Relaxed surfaces of Hf3Ge2 (P4/mbm)

Miller indices refer to the conventional cell with roughly a = 7.1 Å, c = 3.7 Å. A slab's termination, or an adsorbate's site, needn't be the most stable one. Unless it was free, the lattice is the bulk crystal's, which may come from another functional.

A (100) slab (16 Ge and 24 Hf atoms), relaxed in PBEsol:
40
Lattice="3.6573 0 0 0 14.1562 0 0 0 29.1562" pbc="T T F"
Hf 0 10.538 7.669
Ge 0 13.188 8.314
Ge 0 6.284 8.414
Hf 1.829 8.26 8.754
Hf 1.829 0.939 8.879
Hf 1.829 4.822 9.782
Hf 1.829 11.798 9.842
Ge 0 2.613 9.958
Ge 0 9.687 10.175
Hf 0 14.136 11.043
Hf 0 7.092 11.08
Ge 0 4.449 11.899
Ge 0 11.536 11.998
Hf 1.829 2.328 12.164
Hf 1.829 9.407 12.282
Hf 1.829 5.866 13.34
Hf 1.829 12.932 13.413
Ge 0 0.923 13.627
Ge 0 8.007 13.684
Hf 0 3.532 14.522
Hf 0 10.624 14.635
Ge 0 6.149 15.472
Ge 0 13.234 15.529
Hf 1.829 1.224 15.743
Hf 1.829 8.291 15.817
Hf 1.829 4.749 16.874
Hf 1.829 11.828 16.993
Ge 0 2.62 17.159
Ge 0 9.707 17.257
Hf 0 0.02 18.113
Hf 0 7.064 18.076
Ge 0 4.47 18.981
Ge 0 11.543 19.199
Hf 1.829 2.358 19.315
Hf 1.829 9.335 19.374
Hf 1.829 13.217 20.277
Hf 1.829 5.896 20.402
Ge 0 7.873 20.742
Ge 0 0.968 20.843
Hf 0 3.618 21.487

A (100) slab (8 Ge and 12 Hf atoms), relaxed in PBEsol with the first 7 atoms held:
20
Lattice="3.6573 0 0 0 7.0781 0 0 0 28.2342" pbc="T T F"
Ge 0 4.461 11.961
Hf 1.829 2.332 12.246
Hf 1.829 5.871 13.371
Ge 0 0.922 13.656
Hf 0 3.539 14.578
Ge 0 6.156 15.5
Hf 1.829 1.207 15.785
Hf 0 3.51 7.647
Ge 0 6.192 8.31
Hf 1.829 1.175 8.716
Hf 1.829 4.746 9.805
Ge 0 2.604 10.132
Hf 0 7.074 11.03
Hf 1.829 4.743 16.946
Ge 0 2.625 17.206
Hf 0 7.074 18.079
Ge 0 4.45 19.139
Hf 1.829 2.272 19.327
Hf 1.829 6.103 20.267
Ge 0 0.886 20.76

A (211) slab (40 Ge and 60 Hf atoms), relaxed in PBEsol:
100
Lattice="10.1785 0 0 -4.9221 15.0423 0 0 0 26.9672" pbc="T T F"
Hf 0.367 0.108 7.786
Ge 3.245 3.071 8.295
Ge 7.11 6.881 8.297
Ge 5.849 10.577 8.264
Ge -0.447 14.415 8.281
Hf -0.355 6.491 8.494
Hf 2.246 14.024 8.499
Ge 8.299 1.53 8.602
Ge 0.718 9.058 8.669
Hf 7.784 4.254 8.805
Hf 4.827 5.407 8.788
Hf 3.037 10.503 8.848
Hf 0.266 11.763 8.809
Ge 4.636 12.805 8.834
Hf -2.744 12.94 8.764
Hf 0.436 2.964 8.864
Ge 2.034 5.236 8.899
Hf 5.511 1.848 9.205
Hf -2.053 9.375 9.199
Hf 2.562 0.846 9.745
Hf 5.342 8.414 9.873
Hf 2.306 7.387 10.546
Hf 4.933 14.898 10.664
Ge 5.93 3.958 10.817
Ge -0.455 7.782 10.844
Ge -1.633 11.481 10.807
Ge 7.101 0.254 10.854
Hf 3.133 3.778 11.124
Hf 0.177 5.049 11.08
Hf 7.426 6.339 11.066
Hf 5.74 11.331 11.103
Hf 2.789 12.566 11.072
Hf -0.133 13.871 11.055
Ge 0.847 2.344 11.392
Ge 4.61 6.177 11.382
Ge 3.473 9.866 11.354
Ge -2.923 13.695 11.401
Hf 8.229 2.698 11.469
Hf 0.668 10.223 11.461
Hf -2.289 9.254 12.322
Hf 5.29 1.74 12.358
Hf 2.34 0.719 13.096
Hf 4.953 8.238 13.086
Ge 0.961 12.341 13.15
Ge 9.716 1.063 13.233
Ge 8.522 4.814 13.157
Ge 2.159 8.574 13.192
Hf -0.139 7.157 13.437
Hf 5.729 4.664 13.53
Hf 2.795 5.911 13.484
Hf -1.826 12.185 13.51
Hf 5.424 13.432 13.484
Hf 2.495 14.678 13.457
Ge 6.053 10.758 13.734
Ge 3.432 3.247 13.775
Ge 7.248 7.007 13.81
Ge -0.292 14.523 13.817
Hf 0.638 3.583 13.881
Hf 3.251 11.103 13.871
Hf 7.88 2.567 14.646
Hf 0.301 10.081 14.609
Hf 4.922 1.598 15.507
Hf -2.639 9.123 15.498
Ge 2.118 1.955 15.613
Ge 0.98 5.644 15.586
Ge 4.744 9.478 15.575
Ge 3.592 13.169 15.566
Hf 2.458 8.043 15.843
Hf -0.149 0.49 15.864
Hf 8.343 5.482 15.901
Hf 5.414 6.772 15.887
Hf 0.802 12.993 15.912
Hf -2.12 14.297 15.895
Ge 6.046 4.039 16.123
Ge -0.34 7.863 16.15
Ge -1.51 11.567 16.113
Ge 7.224 0.34 16.16
Hf 5.914 11.966 16.304
Hf 3.285 4.434 16.421
Hf 0.249 3.407 17.095
Hf 3.029 10.975 17.222
Hf 7.644 2.446 17.768
Hf 0.08 9.973 17.762
Hf 2.553 1.318 18.12
Ge 3.556 6.585 18.068
Hf 5.155 8.857 18.103
Ge -3.967 14.059 18.133
Hf 5.325 0.058 18.158
Hf 0.764 6.414 18.179
Hf -2.193 7.567 18.162
Hf 3.413 13.923 18.203
Ge 4.872 2.763 18.298
Ge -2.708 10.291 18.366
Hf 5.946 5.331 18.474
Hf -1.577 12.839 18.469
Ge -0.258 1.244 18.703
Ge -1.519 4.94 18.67
Ge 2.346 8.75 18.672
Ge 1.116 12.448 18.686
Hf 5.223 11.713 19.181

A (110) slab (12 Ge and 18 Hf atoms), relaxed in PBEsol:
30
Lattice="3.6573 0 0 0 10.01 0 0 0 30.0149" pbc="T T F"
Ge 0 8.781 7.528
Hf 1.829 0.707 7.754
Ge 0 2.502 8.719
Hf 1.829 7.614 9.191
Hf 0 5.011 9.925
Hf 0 0.001 10.082
Hf 1.829 2.508 10.785
Ge 0 7.488 11.186
Ge 0 1.211 12.524
Ge 0 3.822 12.474
Hf 1.829 5.795 12.474
Hf 1.829 9.203 12.533
Ge 0 7.486 13.809
Hf 1.829 2.527 14.211
Hf 0 0 15.007
Hf 0 5.005 15.007
Hf 1.829 7.483 15.804
Ge 0 2.524 16.206
Hf 1.829 0.807 17.482
Hf 1.829 4.215 17.54
Ge 0 6.188 17.541
Ge 0 8.799 17.491
Ge 0 2.522 18.829
Hf 1.829 7.501 19.23
Hf 0 -0.001 19.933
Hf 0 4.999 20.09
Hf 1.829 2.396 20.824
Ge 0 7.508 21.295
Hf 1.829 9.303 22.261
Ge 0 1.229 22.486

A (221) slab (20 Ge and 30 Hf atoms), relaxed in PBEsol:
50
Lattice="10.01 0 0 5.005 8.863 0 0 0 25.3264" pbc="T T F"
Ge 12.644 6.513 7.36
Hf 14.139 8.723 7.826
Hf 2.514 4.038 8.329
Ge 1.189 1.567 8.412
Ge 3.81 1.529 8.453
Hf 4.979 6.06 8.628
Hf 10.148 6.244 8.627
Hf 7.38 7.988 9.027
Ge 7.575 5.241 9.136
Ge 7.451 0.991 9.501
Hf 5.722 3.104 9.641
Hf 9.263 3.073 9.623
Hf 12.565 7.134 10.216
Hf 4.979 0.129 10.47
Hf 9.999 0.194 10.63
Ge 11.197 4.652 10.618
Ge 3.808 4.647 10.665
Hf 2.491 2.176 10.962
Ge 7.519 3.911 11.643
Hf 5.841 6.13 11.614
Hf 9.191 6.15 11.576
Ge 7.504 8.407 11.616
Hf 7.512 1.246 12.238
Ge 11.198 7.656 12.636
Hf 5.005 3.21 12.663
Hf 10.01 3.21 12.663
Ge 13.827 7.628 12.691
Hf 12.507 5.175 13.088
Hf 4.169 0.29 13.713
Ge 2.491 2.509 13.683
Ge 7.511 6.876 13.711
Hf 0.819 0.271 13.75
Hf 7.519 4.245 14.365
Ge 6.202 1.774 14.661
Ge 8.823 1.768 14.709
Hf 10.021 6.227 14.697
Hf 5.031 6.291 14.857
Hf 12.46 8.15 15.11
Hf 4.288 3.317 15.685
Hf 10.757 3.348 15.704
Ge 12.569 5.429 15.826
Ge 2.435 1.18 16.19
Hf 7.635 7.296 16.299
Hf 9.872 0.176 16.699
Hf 5.031 0.361 16.698
Ge 6.2 4.892 16.873
Ge 8.821 4.854 16.915
Hf 7.496 2.383 16.997
Hf 10.886 6.561 17.501
Ge 12.381 8.771 17.966

A (111) slab (32 Ge and 48 Hf atoms), relaxed in PBEsol:
80
Lattice="10.01 0 0 0 12.3976 0 0 0 26.8116" pbc="T T F"
Ge 6.279 6.463 7.521
Ge 8.736 6.463 7.521
Hf 7.507 8.832 8.142
Ge 7.507 11.608 8.124
Hf 2.502 2.693 8.181
Ge 2.502 5.375 8.183
Hf 0.019 4.416 9.016
Hf 4.986 4.416 9.016
Hf 0.764 7.392 9.002
Hf 4.241 7.392 9.002
Hf 5.754 1.177 9.067
Hf 9.261 1.177 9.067
Hf 5.06 10.641 9.067
Hf 9.955 10.641 9.067
Ge 2.502 9.605 9.296
Ge 7.507 3.326 9.437
Hf 2.502 12.313 9.971
Hf 7.507 6.027 10.075
Ge 1.183 2.347 10.502
Ge 3.822 2.347 10.502
Ge 6.189 8.52 10.487
Ge 8.826 8.52 10.487
Hf 2.502 4.793 10.95
Hf 7.507 11.01 10.934
Ge 7.507 1.315 11.21
Ge 2.502 7.504 11.201
Hf 0.002 0.261 11.902
Hf 5.003 0.261 11.902
Hf 5.829 3.402 11.935
Hf 9.186 3.402 11.935
Hf 5.007 6.483 11.946
Hf 10.008 6.483 11.946
Hf 0.822 9.603 11.894
Hf 4.183 9.603 11.894
Ge 2.502 11.726 12.608
Ge 7.507 5.511 12.685
Hf 2.502 2.004 12.963
Hf 7.507 8.205 12.963
Ge 1.192 4.456 13.416
Ge 3.813 4.456 13.416
Ge 6.196 10.648 13.396
Ge 8.818 10.648 13.396
Hf 7.507 0.703 13.849
Hf 2.502 6.899 13.849
Ge 2.502 9.594 14.127
Ge 7.507 3.378 14.204
Hf 5.007 2.446 14.91
Hf 10.008 2.446 14.91
Hf 5.827 5.501 14.918
Hf 9.188 5.501 14.918
Hf 0.002 8.621 14.866
Hf 5.003 8.621 14.866
Hf 0.824 11.702 14.877
Hf 4.181 11.702 14.877
Ge 2.502 1.391 15.601
Ge 7.507 7.601 15.611
Hf 2.502 4.094 15.878
Hf 7.507 10.312 15.862
Ge 6.188 0.36 16.31
Ge 8.827 0.36 16.31
Ge 1.184 6.584 16.325
Ge 3.821 6.584 16.325
Hf 2.502 9.077 16.737
Hf 7.507 2.791 16.841
Ge 2.502 11.778 17.375
Ge 7.507 5.499 17.516
Hf 0.749 1.53 17.745
Hf 4.256 1.53 17.745
Hf 0.055 4.463 17.744
Hf 4.95 4.463 17.744
Hf 5.769 7.712 17.809
Hf 9.246 7.712 17.809
Hf 5.024 10.688 17.796
Hf 9.991 10.688 17.796
Hf 7.507 0.014 18.631
Ge 7.507 9.729 18.629
Ge 2.502 3.497 18.687
Hf 2.502 6.272 18.67
Ge 1.274 8.641 19.291
Ge 3.731 8.641 19.291

A (310) slab (20 Ge and 30 Hf atoms), relaxed in PBEsol:
50
Lattice="3.6573 0 0 0 22.3829 0 0 0 25.0252" pbc="T T F"
Ge 0 20.058 7.544
Hf 1.829 13.226 7.771
Ge 0 1.656 7.917
Ge 0 7.189 7.945
Hf 1.829 9.198 7.889
Hf 0 4.422 8.145
Hf 0 15.685 8.059
Ge 0 11.15 8.374
Hf 1.829 21.887 8.397
Hf 1.829 18.324 8.513
Hf 1.829 6.324 9.822
Ge 0 13.518 9.77
Hf 1.829 2.655 9.897
Hf 0 8.95 10.225
Ge 0 0.554 10.279
Ge 0 17.355 10.267
Hf 0 20.134 10.328
Hf 1.829 11.56 10.579
Hf 1.829 15.28 10.676
Ge 0 4.414 10.837
Ge 0 6.761 11.94
Hf 1.829 22.036 12.087
Hf 1.829 18.304 12.199
Ge 0 10.668 12.402
Hf 0 2.238 12.513
Hf 0 13.43 12.513
Ge 0 16.192 12.623
Hf 1.829 8.555 12.826
Hf 1.829 4.824 12.938
Ge 0 20.098 13.085
Ge 0 0.062 14.188
Hf 1.829 11.58 14.349
Hf 1.829 15.3 14.446
Ge 0 3.922 14.746
Hf 0 6.725 14.697
Ge 0 9.504 14.758
Hf 0 17.909 14.8
Hf 1.829 1.822 15.128
Hf 1.829 20.535 15.203
Ge 0 13.341 15.255
Hf 1.829 8.536 16.512
Hf 1.829 4.972 16.629
Ge 0 15.709 16.651
Hf 0 0.055 16.88
Hf 0 11.174 16.966
Ge 0 2.821 17.108
Hf 1.829 17.662 17.136
Ge 0 19.67 17.081
Hf 1.829 13.633 17.254
Ge 0 6.802 17.482

A (201) slab (20 Ge and 30 Hf atoms), relaxed in PBEsol:
50
Lattice="7.0781 0 0 0 10.1785 0 0 0 26.4982" pbc="T T F"
Ge 6.1 0.8 7.387
Ge 4.517 5.889 7.387
Hf 4.792 3.073 7.911
Hf 5.825 8.162 7.911
Hf 3.58 0.312 8.329
Hf 7.037 5.401 8.329
Hf 1.189 2.312 8.622
Ge 2.591 4.639 8.643
Hf 2.35 7.401 8.622
Ge 0.948 9.728 8.643
Ge 6.172 3.471 10.093
Ge 4.445 8.56 10.093
Hf 5.908 0.651 10.299
Hf 4.709 5.74 10.299
Hf 3.525 2.769 10.656
Hf 0.014 7.858 10.656
Hf 1.244 4.943 11.106
Hf 2.295 10.032 11.106
Ge 0.927 2.162 11.372
Ge 2.612 7.251 11.372
Ge 4.453 0.97 12.574
Ge 6.164 6.059 12.574
Hf 5.878 3.256 12.868
Hf 4.739 8.346 12.868
Hf 0 0.334 13.249
Hf 3.539 5.424 13.249
Hf 2.339 2.501 13.63
Hf 1.2 7.591 13.63
Ge 0.914 4.788 13.924
Ge 2.625 9.877 13.924
Ge 4.467 3.596 15.126
Ge 6.151 8.685 15.126
Hf 4.783 0.815 15.392
Hf 5.834 5.904 15.392
Hf 7.064 2.989 15.842
Hf 3.553 8.078 15.842
Hf 1.17 0.018 16.199
Hf 2.369 5.107 16.199
Ge 2.633 2.287 16.405
Ge 0.906 7.376 16.405
Ge 6.13 1.119 17.855
Hf 4.728 3.446 17.877
Ge 4.487 6.208 17.855
Hf 5.889 8.536 17.877
Hf 3.498 0.357 18.17
Hf 0.041 5.446 18.17
Hf 1.253 2.685 18.587
Hf 2.286 7.775 18.587
Ge 2.561 4.958 19.111
Ge 0.978 10.047 19.111

A (210) slab (16 Ge and 24 Hf atoms), relaxed in PBEsol with the first 16 atoms held:
40
Lattice="3.6573 0 0 0 15.8271 0 0 0 27.1585" pbc="T T F"
Hf 1.829 6.367 11.242
Ge 0 4.336 11.939
Ge 0 8.259 11.872
Hf 0 1.583 12.285
Ge 0 14.657 12.63
Ge 0 10.733 12.697
Hf 1.829 12.625 13.328
Hf 1.829 3.705 13.831
Hf 0 6.331 13.867
Hf 1.829 8.957 13.904
Hf 1.829 0.036 14.407
Ge 0 1.928 15.038
Ge 0 13.832 15.104
Hf 0 11.079 15.45
Ge 0 8.326 15.796
Ge 0 4.402 15.862
Hf 1.829 0.694 7.649
Hf 0 3.184 7.568
Hf 1.829 5.694 7.687
Hf 1.829 12.564 8.343
Ge 0 14.567 8.546
Ge 0 10.608 8.684
Hf 0 7.848 9.077
Ge 0 5.141 9.505
Ge 0 1.267 9.568
Hf 1.829 3.135 10.166
Hf 1.829 10.02 10.657
Hf 0 12.663 10.699
Hf 1.829 15.285 10.682
Hf 1.829 6.29 16.496
Hf 0 0.016 16.978
Hf 1.829 2.641 17.101
Hf 1.829 13.199 17.07
Hf 1.829 9.563 17.57
Ge 0 11.446 18.233
Ge 0 7.521 18.314
Hf 0 4.752 18.503
Ge 0 2.007 19.072
Ge 0 13.901 19.095
Hf 1.829 0.001 19.362

A (301) slab (24 Ge and 36 Hf atoms), relaxed in PBEsol:
60
Lattice="7.0781 0 0 0 13.0568 0 0 0 26.3373" pbc="T T F"
Ge 2.904 12.262 7.408
Ge 4.534 3.61 7.787
Hf 5.845 5.943 7.948
Hf 1.209 10.31 7.93
Hf 3.594 8.53 7.989
Ge 0.958 7.625 8.285
Hf 4.628 0.864 8.742
Hf 2.359 5.306 8.723
Hf 7.032 3.32 8.804
Ge 6.067 11.547 8.791
Ge 2.58 2.595 9.322
Hf 1.255 0.215 9.609
Hf 5.955 8.908 9.802
Hf 3.544 11.108 9.774
Ge 4.402 6.711 9.961
Hf 0.003 6.103 10.637
Ge 0.889 10.701 10.565
Hf 4.702 3.959 10.691
Hf 2.28 8.374 10.693
Ge 6.152 1.645 10.809
Ge 2.596 5.67 11.454
Hf 3.522 1.138 11.635
Hf 1.215 3.342 11.613
Hf 5.848 12.047 11.704
Ge 4.46 9.718 11.962
Ge 0.913 0.656 12.424
Hf 4.719 7.027 12.721
Hf 7.068 9.24 12.725
Hf 2.33 11.417 12.723
Ge 6.15 4.729 12.848
Ge 2.611 8.719 13.49
Hf 5.869 2.031 13.614
Hf 3.529 4.208 13.613
Hf 1.18 6.421 13.616
Ge 4.452 12.791 13.913
Ge 0.921 3.73 14.376
Hf 2.309 1.401 14.634
Hf 4.754 10.106 14.725
Hf 7.061 12.309 14.702
Ge 6.135 7.778 14.883
Ge 2.613 11.802 15.528
Hf 5.819 5.074 15.644
Hf 1.162 9.489 15.647
Hf 3.542 7.344 15.701
Ge 4.428 2.747 15.773
Ge 0.863 6.736 16.377
Hf 2.416 4.54 16.535
Hf 0.005 2.34 16.563
Hf 4.794 0.176 16.728
Ge 6.119 10.852 17.016
Ge 2.528 1.901 17.547
Hf 3.493 10.128 17.534
Hf 5.898 8.141 17.614
Hf 1.089 12.584 17.596
Ge 4.497 5.822 18.052
Hf 0.055 4.917 18.348
Hf 4.749 3.137 18.407
Hf 2.306 7.505 18.389
Ge 0.995 9.838 18.551
Ge 6.443 1.185 18.929
